Relaxed crystal structures

CaLaMgSbO6 (P21), no spin, relaxed in r2SCAN:
{"group": "P2_1", "cell": {"a": 5.55, "b": 5.628, "c": 7.896, "beta": 90.15}, "sites": [["Ca", "2a", 0.738, 0.047, 0.0027], ["La", "2a", 0.7576, 0.9664, 0.5006], ["Mg", "2a", 0.2504, 0.0029, 0.7604], ["Sb", "2a", 0.7524, 0.5025, 0.7591], ["O", "2a", 0.8473, 0.4659, 0.9949], ["O", "2a", 0.6734, 0.518, 0.5074], ["O", "2a", 0.4646, 0.3009, 0.7918], ["O", "2a", 0.0332, 0.7104, 0.7039], ["O", "2a", 0.9604, 0.2236, 0.7002], ["O", "2a", 0.555, 0.7913, 0.795]]}

CaLaMgSbO6 (Pc), no spin, relaxed in r2SCAN:
{"group": "Pc", "cell": {"a": 5.542, "b": 5.629, "c": 9.633, "beta": 125.05}, "sites": [["Ca", "2a", 0, 0.2037, 0], ["La", "2a", 0.4782, 0.2862, 0.4987], ["Mg", "2a", 0.2381, 0.2495, 0.75], ["Sb", "2a", 0.7366, 0.2497, 0.2483], ["O", "2a", 0.0629, 0.0429, 0.2916], ["O", "2a", 0.4043, 0.4515, 0.203], ["O", "2a", 0.4876, 0.0331, 0.704], ["O", "2a", 0.5842, 0.2723, 0.0052], ["O", "2a", 0.9004, 0.2223, 0.4933], ["O", "2a", 0.9853, 0.4639, 0.7976]]}

Sr2MgWO6 (Fm-3m), no spin, relaxed in r2SCAN:
{"group": "Fm-3m", "cell": {"a": 7.907}, "sites": [["Sr", "8c", 0.25, 0.25, 0.25], ["Mg", "4a", 0, 0, 0], ["W", "4b", 0.5, 0.5, 0.5], ["O", "24e", 0.2579, 0, 0]]}
